Relaxed structures from a DFT study of InMe3 adsorbed on fluorinated anatase TiO2(101), with 5.2 terminal F and 5.2 bridging F per nm²

They can include metastable forms and reference structures, such as a clean host or a free molecule. Learned potentials proposed many of the starting structures, and made any amorphous part.

A slab (C3F24H9InO84Ti48), relaxed in r2SCAN+rVV10 with the first 42 atoms held:
169
Lattice="11.3252 0 0 0 10.2475 0 0 0 36" pbc="T T F"
F 3.767 3.546 5.002
F 7.538 3.544 5.002
F 11.314 3.545 5
F 1.879 8.669 5.002
F 5.65 8.667 5.001
F 9.429 8.669 5.001
F 3.764 1.224 6.089
F 7.542 1.224 6.09
F 11.317 1.224 6.089
F 1.877 6.347 6.089
F 5.652 6.347 6.089
F 9.429 6.348 6.089
Ti 3.766 3.128 6.697
Ti 7.542 3.128 6.697
Ti 11.317 3.127 6.695
Ti 1.878 8.25 6.697
Ti 5.652 8.25 6.696
Ti 9.428 8.251 6.696
O 1.878 3.411 6.979
O 5.653 3.412 6.982
O 9.428 3.411 6.98
O 3.765 8.535 6.982
O 7.541 8.535 6.98
O 11.316 8.536 6.98
O 3.765 4.921 7.495
O 7.541 4.921 7.494
O 11.316 4.92 7.494
O 1.878 10.044 7.495
O 5.653 10.044 7.493
O 9.428 10.045 7.494
Ti 3.766 0.142 7.724
Ti 7.541 0.141 7.724
Ti 11.317 0.142 7.724
Ti 1.879 5.265 7.725
Ti 5.654 5.265 7.725
Ti 9.43 5.266 7.725
O 3.767 1.957 8.402
O 7.542 1.957 8.403
O 11.316 1.958 8.403
O 1.879 7.081 8.402
O 5.655 7.081 8.403
O 9.43 7.081 8.403
O 1.878 4.924 9.57
O 5.653 4.924 9.57
O 9.429 4.924 9.57
O 3.766 10.048 9.569
O 7.54 10.048 9.569
O 11.316 10.049 9.569
Ti 3.765 1.677 10.265
Ti 7.542 1.677 10.265
Ti 11.316 1.677 10.265
Ti 1.878 6.8 10.265
Ti 5.654 6.803 10.266
Ti 9.429 6.8 10.266
O 1.878 2.023 10.465
O 5.653 2.023 10.465
O 9.428 2.022 10.466
O 3.766 7.145 10.466
O 7.541 7.145 10.466
O 11.316 7.145 10.466
O 3.766 3.507 11.034
O 7.541 3.507 11.034
O 11.316 3.507 11.035
O 1.878 8.631 11.032
O 5.653 8.631 11.032
O 9.429 8.631 11.033
Ti 1.878 3.857 11.219
Ti 5.653 3.858 11.211
Ti 9.429 3.857 11.219
Ti 3.765 8.981 11.217
Ti 7.542 8.98 11.217
Ti 11.316 8.981 11.219
O 3.765 0.59 11.908
O 7.542 0.59 11.908
O 11.316 0.59 11.909
O 1.878 5.713 11.909
O 5.653 5.713 11.909
O 9.429 5.713 11.91
O 1.878 3.556 13.102
O 5.653 3.554 13.1
O 9.428 3.556 13.102
O 3.766 8.679 13.099
O 7.54 8.679 13.1
O 11.316 8.68 13.101
Ti 3.763 0.287 13.774
Ti 7.543 0.287 13.774
Ti 11.315 0.287 13.774
Ti 1.877 5.41 13.775
Ti 5.653 5.416 13.775
Ti 9.429 5.41 13.775
O 1.877 0.64 13.974
O 5.653 0.641 13.971
O 9.428 0.64 13.974
O 3.765 5.762 13.976
O 7.541 5.762 13.976
O 11.316 5.762 13.976
O 1.877 7.245 14.547
O 9.428 7.246 14.547
O 3.766 2.121 14.552
O 7.54 2.121 14.551
O 11.315 2.121 14.551
O 5.653 7.244 14.55
Ti 1.876 2.464 14.744
Ti 5.653 2.467 14.721
Ti 9.429 2.464 14.745
Ti 3.763 7.587 14.74
Ti 7.543 7.587 14.741
Ti 11.315 7.586 14.745
O 5.653 4.346 15.433
O 1.878 4.35 15.437
O 9.428 4.35 15.438
O 3.763 9.473 15.432
O 7.543 9.473 15.432
O 11.315 9.473 15.435
O 1.874 2.194 16.62
O 5.654 2.188 16.616
O 9.43 2.194 16.62
O 3.76 7.318 16.617
O 7.546 7.318 16.617
O 11.315 7.316 16.618
Ti 1.875 4.032 17.263
Ti 9.43 4.031 17.263
Ti 5.653 4.054 17.262
Ti 3.756 9.155 17.258
Ti 7.549 9.154 17.258
Ti 11.315 9.152 17.261
O 3.763 4.371 17.517
O 7.542 4.369 17.52
O 11.315 4.37 17.52
O 1.876 9.492 17.511
O 5.653 9.505 17.495
O 9.428 9.492 17.512
O 3.763 0.758 18.031
O 7.542 0.758 18.035
O 11.315 0.754 18.045
O 1.878 5.883 18.044
O 5.653 5.883 18.022
O 9.427 5.882 18.045
Ti 5.653 1.056 18.232
Ti 1.874 1.041 18.321
Ti 9.431 1.041 18.325
Ti 3.76 6.168 18.317
Ti 7.546 6.166 18.321
Ti 11.315 6.163 18.332
F 1.88 2.938 18.92
F 9.43 2.938 18.921
F 5.647 2.951 18.906
F 3.776 8.072 18.915
F 7.529 8.071 18.916
F 11.315 8.065 18.919
F 1.889 0.607 20.022
F 9.417 0.606 20.024
F 5.649 0.658 20.006
F 11.316 5.741 20.03
F 3.784 5.755 20.021
F 7.521 5.751 20.023
H 7.405 3.254 20.938
H 4.015 3.44 21.032
H 3.01 2.1 21.716
H 8.343 2.087 21.905
C 7.472 2.741 21.896
C 3.829 2.795 21.887
In 5.673 1.581 22.203
H 4.382 9.469 22.578
H 7.567 3.49 22.682
H 3.674 3.384 22.79
H 6.101 9.248 22.985
C 5.239 9.906 23.09
H 4.999 10.02 24.147

A slab (C3F24H9InO84Ti48), relaxed in r2SCAN+rVV10 with the first 42 atoms held:
169
Lattice="11.3252 0 0 0 10.2475 0 0 0 36" pbc="T T F"
F 3.767 3.546 5.002
F 7.538 3.544 5.002
F 11.314 3.545 5
F 1.879 8.669 5.002
F 5.65 8.667 5.001
F 9.429 8.669 5.001
F 3.764 1.224 6.089
F 7.542 1.224 6.09
F 11.317 1.224 6.089
F 1.877 6.347 6.089
F 5.652 6.347 6.089
F 9.429 6.348 6.089
Ti 3.766 3.128 6.697
Ti 7.542 3.128 6.697
Ti 11.317 3.127 6.695
Ti 1.878 8.25 6.697
Ti 5.652 8.25 6.696
Ti 9.428 8.251 6.696
O 1.878 3.411 6.979
O 5.653 3.412 6.982
O 9.428 3.411 6.98
O 3.765 8.535 6.982
O 7.541 8.535 6.98
O 11.316 8.536 6.98
O 3.765 4.921 7.495
O 7.541 4.921 7.494
O 11.316 4.92 7.494
O 1.878 10.044 7.495
O 5.653 10.044 7.493
O 9.428 10.045 7.494
Ti 3.766 0.142 7.724
Ti 7.541 0.141 7.724
Ti 11.317 0.142 7.724
Ti 1.879 5.265 7.725
Ti 5.654 5.265 7.725
Ti 9.43 5.266 7.725
O 3.767 1.957 8.402
O 7.542 1.957 8.403
O 11.316 1.958 8.403
O 1.879 7.081 8.402
O 5.655 7.081 8.403
O 9.43 7.081 8.403
O 1.878 4.924 9.57
O 5.653 4.924 9.57
O 9.429 4.924 9.57
O 3.766 10.048 9.57
O 7.54 10.048 9.569
O 11.316 10.048 9.569
Ti 3.766 1.677 10.265
Ti 7.541 1.677 10.265
Ti 11.317 1.677 10.265
Ti 1.879 6.8 10.265
Ti 5.653 6.801 10.265
Ti 9.429 6.803 10.267
O 1.879 2.022 10.465
O 5.654 2.022 10.465
O 9.429 2.023 10.465
O 3.766 7.146 10.466
O 7.541 7.145 10.466
O 11.317 7.146 10.466
O 3.766 3.507 11.034
O 7.541 3.507 11.034
O 11.316 3.507 11.034
O 1.879 8.631 11.033
O 5.653 8.631 11.033
O 9.429 8.632 11.031
Ti 1.879 3.857 11.219
Ti 5.653 3.857 11.218
Ti 9.429 3.858 11.211
Ti 3.766 8.981 11.219
Ti 7.54 8.98 11.217
Ti 11.317 8.981 11.217
O 3.766 0.59 11.909
O 7.54 0.59 11.908
O 11.318 0.59 11.908
O 1.879 5.713 11.909
O 5.653 5.713 11.909
O 9.429 5.713 11.909
O 1.879 3.555 13.102
O 5.653 3.555 13.102
O 9.429 3.555 13.1
O 3.766 8.68 13.102
O 7.542 8.679 13.099
O 11.315 8.679 13.1
Ti 3.766 0.287 13.775
Ti 7.539 0.287 13.773
Ti 11.319 0.287 13.773
Ti 1.88 5.41 13.775
Ti 5.653 5.411 13.774
Ti 9.429 5.417 13.776
O 1.879 0.641 13.973
O 5.653 0.641 13.973
O 9.429 0.64 13.972
O 3.766 5.762 13.977
O 7.541 5.763 13.975
O 11.316 5.763 13.975
O 1.879 7.245 14.547
O 5.652 7.245 14.548
O 3.766 2.121 14.552
O 7.541 2.121 14.55
O 11.316 2.121 14.552
O 9.429 7.245 14.551
Ti 1.88 2.464 14.745
Ti 5.653 2.464 14.742
Ti 9.429 2.468 14.719
Ti 3.766 7.587 14.745
Ti 7.539 7.587 14.742
Ti 11.319 7.587 14.741
O 9.428 4.347 15.434
O 1.878 4.35 15.437
O 5.655 4.35 15.436
O 3.765 9.474 15.437
O 7.535 9.473 15.431
O 11.324 9.472 15.432
O 1.882 2.195 16.621
O 5.652 2.194 16.621
O 9.427 2.189 16.614
O 3.764 7.317 16.62
O 7.535 7.318 16.617
O 11.322 7.317 16.618
Ti 1.88 4.033 17.263
Ti 5.652 4.037 17.262
Ti 9.428 4.053 17.264
Ti -0.001 9.152 17.257
Ti 3.764 9.15 17.262
Ti 7.534 9.155 17.257
O 3.765 4.373 17.516
O 7.539 4.37 17.521
O 11.317 4.372 17.516
O 1.88 9.491 17.518
O 5.652 9.494 17.514
O 9.43 9.505 17.486
O 7.541 0.758 18.03
O 11.318 0.758 18.029
O 1.878 5.883 18.048
O 5.654 5.884 18.044
O 9.428 5.883 18.026
O 3.765 0.754 18.054
Ti 9.432 1.059 18.229
Ti 1.88 1.043 18.325
Ti 5.65 1.044 18.311
Ti 3.765 6.163 18.332
Ti 7.536 6.166 18.325
Ti 11.321 6.164 18.323
F 1.878 2.943 18.92
F 5.646 2.945 18.917
F 9.434 2.943 18.905
F 3.77 8.064 18.922
F 7.556 8.074 18.915
F 11.299 8.07 18.917
F 1.851 0.623 20.028
F 5.688 0.633 20.023
F 9.424 0.625 19.996
F 3.768 5.738 20.03
F 11.297 5.747 20.025
F 7.554 5.758 20.027
H 7.009 2.793 21.146
H 8.621 3.421 21.57
H 6.794 9.005 21.555
H 8.447 8.35 21.68
C 7.8 2.784 21.896
C 7.715 9.016 22.136
In 8.524 0.772 22.183
H 11.225 0.449 22.304
H 7.401 3.174 22.833
C 10.559 0.753 23.112
H 7.512 8.674 23.151
H 10.785 1.758 23.461
H 10.558 0.026 23.92

A slab (C3F24H9InO84Ti48), relaxed in r2SCAN+rVV10 with the first 42 atoms held:
169
Lattice="11.3252 0 0 0 10.2475 0 0 0 36" pbc="T T F"
F 3.767 3.546 5.002
F 7.538 3.544 5.002
F 11.314 3.545 5
F 1.879 8.669 5.002
F 5.65 8.667 5.001
F 9.429 8.669 5.001
F 3.764 1.224 6.089
F 7.542 1.224 6.09
F 11.317 1.224 6.089
F 1.877 6.347 6.089
F 5.652 6.347 6.089
F 9.429 6.348 6.089
Ti 3.766 3.128 6.697
Ti 7.542 3.128 6.697
Ti 11.317 3.127 6.695
Ti 1.878 8.25 6.697
Ti 5.652 8.25 6.696
Ti 9.428 8.251 6.696
O 1.878 3.411 6.979
O 5.653 3.412 6.982
O 9.428 3.411 6.98
O 3.765 8.535 6.982
O 7.541 8.535 6.98
O 11.316 8.536 6.98
O 3.765 4.921 7.495
O 7.541 4.921 7.494
O 11.316 4.92 7.494
O 1.878 10.044 7.495
O 5.653 10.044 7.493
O 9.428 10.045 7.494
Ti 3.766 0.142 7.724
Ti 7.541 0.141 7.724
Ti 11.317 0.142 7.724
Ti 1.879 5.265 7.725
Ti 5.654 5.265 7.725
Ti 9.43 5.266 7.725
O 3.767 1.957 8.402
O 7.542 1.957 8.403
O 11.316 1.958 8.403
O 1.879 7.081 8.402
O 5.655 7.081 8.403
O 9.43 7.081 8.403
O 1.878 4.924 9.57
O 5.653 4.924 9.57
O 9.429 4.924 9.57
O 3.766 10.048 9.569
O 7.541 10.048 9.569
O 11.316 10.049 9.569
Ti 3.765 1.677 10.265
Ti 7.542 1.677 10.265
Ti 11.316 1.677 10.265
Ti 1.878 6.8 10.265
Ti 5.654 6.803 10.266
Ti 9.43 6.8 10.266
O 1.879 2.022 10.465
O 5.654 2.023 10.465
O 9.429 2.022 10.466
O 3.766 7.145 10.466
O 7.542 7.145 10.466
O 11.317 7.145 10.466
O 3.766 3.507 11.033
O 7.541 3.507 11.034
O 11.316 3.507 11.035
O 1.879 8.631 11.032
O 5.654 8.631 11.032
O 9.429 8.631 11.032
Ti 1.878 3.857 11.219
Ti 5.654 3.857 11.211
Ti 9.429 3.857 11.219
Ti 3.765 8.981 11.217
Ti 7.542 8.981 11.217
Ti 11.316 8.981 11.219
O 3.765 0.59 11.908
O 7.542 0.59 11.908
O 11.317 0.59 11.909
O 1.879 5.713 11.909
O 5.654 5.713 11.909
O 9.429 5.713 11.909
O 1.879 3.556 13.102
O 5.654 3.554 13.1
O 9.428 3.556 13.102
O 3.767 8.679 13.1
O 7.541 8.679 13.1
O 11.316 8.68 13.101
Ti 3.764 0.287 13.774
Ti 7.544 0.287 13.774
Ti 11.317 0.287 13.774
Ti 1.878 5.41 13.775
Ti 5.654 5.416 13.775
Ti 9.43 5.41 13.775
O 1.879 0.64 13.974
O 5.654 0.641 13.971
O 9.429 0.64 13.974
O 3.766 5.762 13.976
O 7.542 5.762 13.976
O 11.317 5.762 13.976
O 1.879 7.246 14.547
O 9.43 7.245 14.547
O 3.767 2.121 14.551
O 7.541 2.12 14.552
O 11.317 2.121 14.551
O 5.654 7.244 14.55
Ti 1.878 2.464 14.745
Ti 5.654 2.467 14.72
Ti 9.43 2.464 14.744
Ti 3.764 7.587 14.741
Ti 7.544 7.587 14.74
Ti 11.317 7.586 14.745
O 5.654 4.346 15.433
O 1.879 4.35 15.437
O 9.429 4.35 15.437
O 3.764 9.473 15.432
O 7.544 9.473 15.432
O 11.317 9.473 15.435
O 1.877 2.194 16.62
O 5.652 2.188 16.616
O 9.433 2.194 16.62
O 3.761 7.318 16.617
O 7.546 7.318 16.617
O 11.317 7.316 16.618
Ti 1.877 4.031 17.263
Ti 9.431 4.032 17.263
Ti 5.654 4.054 17.262
Ti 3.757 9.154 17.258
Ti 7.55 9.155 17.258
Ti 11.317 9.151 17.26
O 3.764 4.369 17.52
O 7.544 4.371 17.517
O 11.316 4.37 17.52
O 1.878 9.492 17.512
O 5.654 9.505 17.494
O 9.43 9.492 17.511
O 3.764 0.758 18.035
O 7.544 0.758 18.031
O 11.317 0.754 18.045
O 1.879 5.882 18.045
O 5.654 5.883 18.022
O 9.429 5.883 18.044
Ti 5.653 1.056 18.232
Ti 1.875 1.041 18.324
Ti 9.432 1.041 18.321
Ti 3.761 6.166 18.321
Ti 7.547 6.167 18.317
Ti 11.317 6.163 18.332
F 1.877 2.938 18.92
F 9.426 2.939 18.92
F 5.66 2.951 18.906
F 3.778 8.071 18.916
F 7.531 8.072 18.915
F 11.316 8.065 18.919
F 1.889 0.606 20.023
F 9.417 0.607 20.022
F 5.657 0.658 20.006
F 11.316 5.741 20.03
F 3.786 5.752 20.023
F 7.523 5.754 20.021
H 3.9 3.258 20.934
H 7.302 3.42 21.01
H 8.304 2.105 21.744
H 2.963 2.088 21.9
C 3.833 2.744 21.892
C 7.478 2.798 21.885
In 5.633 1.586 22.201
H 6.919 9.472 22.581
H 3.736 3.493 22.678
H 7.616 3.411 22.774
H 5.198 9.254 22.981
C 6.061 9.91 23.09
H 6.297 10.024 24.148

A slab (C3F24H9InO84Ti48), relaxed in r2SCAN+rVV10 with the first 42 atoms held:
169
Lattice="11.3252 0 0 0 10.2475 0 0 0 36" pbc="T T F"
F 3.767 3.546 5.002
F 7.538 3.544 5.002
F 11.314 3.545 5
F 1.879 8.669 5.002
F 5.65 8.667 5.001
F 9.429 8.669 5.001
F 3.764 1.224 6.089
F 7.542 1.224 6.09
F 11.317 1.224 6.089
F 1.877 6.347 6.089
F 5.652 6.347 6.089
F 9.429 6.348 6.089
Ti 3.766 3.128 6.697
Ti 7.542 3.128 6.697
Ti 11.317 3.127 6.695
Ti 1.878 8.25 6.697
Ti 5.652 8.25 6.696
Ti 9.428 8.251 6.696
O 1.878 3.411 6.979
O 5.653 3.412 6.982
O 9.428 3.411 6.98
O 3.765 8.535 6.982
O 7.541 8.535 6.98
O 11.316 8.536 6.98
O 3.765 4.921 7.495
O 7.541 4.921 7.494
O 11.316 4.92 7.494
O 1.878 10.044 7.495
O 5.653 10.044 7.493
O 9.428 10.045 7.494
Ti 3.766 0.142 7.724
Ti 7.541 0.141 7.724
Ti 11.317 0.142 7.724
Ti 1.879 5.265 7.725
Ti 5.654 5.265 7.725
Ti 9.43 5.266 7.725
O 3.767 1.957 8.402
O 7.542 1.957 8.403
O 11.316 1.958 8.403
O 1.879 7.081 8.402
O 5.655 7.081 8.403
O 9.43 7.081 8.403
O 1.878 4.924 9.57
O 5.653 4.924 9.57
O 9.429 4.924 9.57
O 3.767 10.048 9.57
O 7.541 10.048 9.57
O 11.316 10.048 9.57
Ti 3.767 1.677 10.265
Ti 7.541 1.677 10.265
Ti 11.316 1.68 10.266
Ti 1.88 6.801 10.265
Ti 5.654 6.801 10.265
Ti 9.429 6.801 10.266
O 1.879 2.022 10.466
O 5.654 2.022 10.466
O 9.429 2.022 10.466
O 3.767 7.146 10.465
O 7.542 7.146 10.465
O 11.317 7.147 10.465
O 3.767 3.508 11.033
O 7.541 3.508 11.033
O 11.317 3.508 11.032
O 1.879 8.631 11.033
O 5.654 8.631 11.035
O 9.429 8.631 11.034
Ti 1.88 3.857 11.217
Ti 5.654 3.857 11.219
Ti 9.428 3.856 11.218
Ti 3.767 8.981 11.218
Ti 7.541 8.981 11.218
Ti 11.317 8.983 11.21
O 3.767 0.59 11.909
O 7.541 0.59 11.909
O 11.317 0.59 11.909
O 1.881 5.714 11.908
O 5.654 5.714 11.909
O 9.429 5.714 11.908
O 1.878 3.555 13.1
O 5.654 3.557 13.102
O 9.43 3.555 13.1
O 3.767 8.68 13.102
O 7.541 8.68 13.102
O 11.317 8.679 13.099
Ti 3.768 0.287 13.774
Ti 7.541 0.288 13.774
Ti 11.317 0.293 13.776
Ti 1.882 5.411 13.774
Ti 5.654 5.411 13.775
Ti 9.427 5.411 13.773
O 1.879 0.639 13.975
O 5.654 0.639 13.977
O 9.429 0.64 13.975
O 3.768 5.765 13.973
O 7.542 5.765 13.973
O 11.317 5.764 13.972
O 3.768 2.122 14.548
O 7.541 2.122 14.549
O 11.317 2.121 14.551
O 1.879 7.245 14.552
O 5.655 7.245 14.552
O 9.43 7.245 14.55
Ti 1.882 2.463 14.741
Ti 5.654 2.464 14.745
Ti 9.427 2.463 14.742
Ti 3.768 7.588 14.745
Ti 7.541 7.588 14.742
Ti 11.317 7.593 14.718
O 1.887 4.349 15.432
O 9.424 4.35 15.431
O 5.654 4.351 15.437
O 3.766 9.474 15.437
O 7.543 9.474 15.436
O 11.316 9.471 15.433
O 1.885 2.194 16.618
O 5.653 2.194 16.62
O 9.424 2.195 16.618
O 3.77 7.319 16.621
O 7.541 7.318 16.621
O 11.316 7.313 16.613
Ti 1.888 4.029 17.257
Ti 5.653 4.027 17.262
Ti 9.423 4.032 17.257
Ti 3.768 9.157 17.262
Ti 7.54 9.161 17.262
Ti 11.316 9.177 17.264
O 3.769 4.368 17.518
O 7.54 4.371 17.514
O 11.319 4.382 17.486
O 1.881 9.497 17.515
O 5.654 9.498 17.516
O 9.428 9.495 17.521
O 3.766 0.76 18.048
O 7.542 0.76 18.044
O 11.316 0.759 18.026
O 1.882 5.882 18.029
O 9.43 5.882 18.029
O 5.654 5.878 18.054
Ti 11.321 6.183 18.227
Ti 1.884 1.041 18.323
Ti 5.654 1.04 18.332
Ti 9.425 1.043 18.325
Ti 3.769 6.167 18.325
Ti 7.539 6.168 18.312
F 1.863 2.947 18.917
F 5.659 2.941 18.922
F 9.445 2.951 18.915
F 3.767 8.067 18.92
F 7.535 8.069 18.917
F 11.322 8.068 18.904
F 1.86 0.624 20.025
F 5.657 0.614 20.03
F 9.443 0.636 20.027
F 3.739 5.747 20.028
F 7.579 5.758 20.023
F 11.313 5.752 19.995
H 8.901 7.93 21.141
H 8.701 3.899 21.572
H 10.512 8.567 21.559
H 10.355 3.247 21.705
C 9.694 7.928 21.889
C 9.622 3.915 22.155
In 10.427 5.919 22.184
H 1.799 5.551 22.297
H 9.296 8.32 22.826
C 1.149 5.925 23.087
H 9.417 3.58 23.172
H 1.398 6.947 23.362
H 1.145 5.258 23.946

A slab (C3F24H9InO84Ti48), relaxed in r2SCAN+rVV10 with the first 42 atoms held:
169
Lattice="11.3252 0 0 0 10.2475 0 0 0 36" pbc="T T F"
F 3.767 3.546 5.002
F 7.538 3.544 5.002
F 11.314 3.545 5
F 1.879 8.669 5.002
F 5.65 8.667 5.001
F 9.429 8.669 5.001
F 3.764 1.224 6.089
F 7.542 1.224 6.09
F 11.317 1.224 6.089
F 1.877 6.347 6.089
F 5.652 6.347 6.089
F 9.429 6.348 6.089
Ti 3.766 3.128 6.697
Ti 7.542 3.128 6.697
Ti 11.317 3.127 6.695
Ti 1.878 8.25 6.697
Ti 5.652 8.25 6.696
Ti 9.428 8.251 6.696
O 1.878 3.411 6.979
O 5.653 3.412 6.982
O 9.428 3.411 6.98
O 3.765 8.535 6.982
O 7.541 8.535 6.98
O 11.316 8.536 6.98
O 3.765 4.921 7.495
O 7.541 4.921 7.494
O 11.316 4.92 7.494
O 1.878 10.044 7.495
O 5.653 10.044 7.493
O 9.428 10.045 7.494
Ti 3.766 0.142 7.724
Ti 7.541 0.141 7.724
Ti 11.317 0.142 7.724
Ti 1.879 5.265 7.725
Ti 5.654 5.265 7.725
Ti 9.43 5.266 7.725
O 3.767 1.957 8.402
O 7.542 1.957 8.403
O 11.316 1.958 8.403
O 1.879 7.081 8.402
O 5.655 7.081 8.403
O 9.43 7.081 8.403
O 1.878 4.923 9.577
O 5.654 4.923 9.577
O 9.429 4.921 9.576
O 3.766 10.044 9.571
O 7.541 10.046 9.574
O 11.316 10.046 9.574
Ti 3.766 1.685 10.263
Ti 7.544 1.678 10.266
Ti 11.314 1.678 10.267
Ti 1.874 6.801 10.268
Ti 5.659 6.801 10.268
Ti 9.429 6.794 10.268
O 1.879 2.029 10.462
O 5.654 2.029 10.462
O 9.429 2.026 10.462
O 3.766 7.146 10.458
O 7.542 7.145 10.465
O 11.316 7.145 10.465
O 1.878 8.626 11.048
O 5.654 8.626 11.048
O 3.766 3.503 11.059
O 7.541 3.504 11.056
O 11.316 3.504 11.056
O 9.429 8.625 11.054
Ti 1.876 3.862 11.201
Ti 5.656 3.861 11.201
Ti 9.429 3.858 11.216
Ti 3.766 8.972 11.186
Ti 7.544 8.983 11.205
Ti 11.313 8.983 11.205
O 3.766 0.585 11.901
O 7.545 0.59 11.914
O 11.313 0.59 11.914
O 1.885 5.715 11.926
O 5.647 5.715 11.926
O 9.429 5.71 11.921
O 1.871 3.549 13.119
O 5.662 3.55 13.119
O 9.429 3.543 13.125
O 3.766 8.662 13.111
O 7.535 8.672 13.115
O 11.322 8.672 13.115
Ti 3.766 0.302 13.744
Ti 7.547 0.283 13.772
Ti 11.311 0.283 13.772
Ti 1.871 5.409 13.784
Ti 5.66 5.409 13.783
Ti 9.428 5.395 13.781
O 1.876 0.642 13.962
O 5.656 0.641 13.961
O 9.429 0.653 13.966
O 3.766 5.767 13.996
O 7.539 5.761 13.982
O 11.317 5.761 13.983
O 3.766 2.115 14.55
O 7.536 2.105 14.617
O 11.322 2.105 14.617
O 1.88 7.233 14.606
O 5.652 7.233 14.606
O 9.428 7.233 14.578
Ti 1.878 2.464 14.691
Ti 5.654 2.464 14.689
Ti 9.429 2.461 14.744
Ti 3.766 7.589 14.689
Ti 7.548 7.588 14.719
Ti 11.309 7.589 14.719
O 3.765 9.5 15.426
O 7.566 9.471 15.447
O 11.293 9.472 15.447
O 1.881 4.325 15.468
O 5.65 4.326 15.467
O 9.428 4.345 15.464
O 1.962 2.144 16.66
O 5.569 2.144 16.657
O 9.43 2.183 16.668
O 7.558 7.314 16.652
O 11.298 7.315 16.653
O 3.765 7.356 16.706
Ti 7.56 9.116 17.247
Ti 11.299 9.117 17.247
Ti 3.765 9.157 17.194
Ti 1.862 4.046 17.281
Ti 5.668 4.046 17.279
Ti 9.428 4.001 17.272
O 5.654 9.549 17.447
O 1.879 9.551 17.45
O 7.54 4.362 17.532
O 11.315 4.363 17.533
O 9.429 9.497 17.543
O 3.765 4.367 17.567
O 1.88 5.868 18.048
O 5.65 5.868 18.046
O 7.545 0.755 18.111
O 11.313 0.755 18.118
O 9.427 5.873 18.105
Ti 1.8 1.084 18.199
Ti 5.734 1.081 18.193
Ti 3.765 6.142 18.297
Ti 7.555 6.167 18.337
Ti 11.3 6.167 18.338
O 3.767 0.609 18.435
Ti 9.429 1.052 18.362
F 1.85 2.919 18.954
F 5.682 2.916 18.95
F 9.426 2.936 18.97
F 0.065 8.066 18.951
F 7.469 8.064 18.951
F 3.766 8.193 19.03
F 7.49 5.748 20.048
F 0.031 5.753 20.048
F 3.767 5.867 20.048
F 1.828 0.54 20.079
F 5.714 0.534 20.073
F 9.424 0.62 20.069
In 3.769 9.978 20.486
H 3.818 2.381 20.577
H 5.244 4.215 21.491
C 3.827 2.593 21.652
H 5.99 2.658 21.833
H 2.944 3.207 21.834
C 5.123 3.284 22.046
H 3.834 7.824 22.022
H 3.681 1.67 22.231
C 3.782 8.877 22.293
H 2.864 9.092 22.834
H 4.654 9.172 22.871
H 5.129 3.522 23.111
